Relaxed surfaces of Ta3N6Si2 (R-3m)

Miller indices refer to the conventional cell with roughly a = 3.0 Å, c = 45.6 Å. A slab's termination, or an adsorbate's site, needn't be the most stable one. Unless it was free, the lattice is the bulk crystal's, which may come from another functional.

A (0001) slab (6 N, 2 Si and 3 Ta atoms), relaxed in r2SCAN+D4:
11
Lattice="2.9602 0 0 -1.4801 2.5636 0 0 0 27.2833" pbc="T T F"
N 0 0 7.443
Si 1.48 0.855 7.913
N 1.48 0.855 9.651
Ta 0 1.709 10.904
N 1.48 0.855 12.272
Ta 0 0 13.642
N 0 1.709 15.011
Ta 1.48 0.855 16.38
N 0 1.709 17.633
Si 0 1.709 19.37
N 0 0 19.841
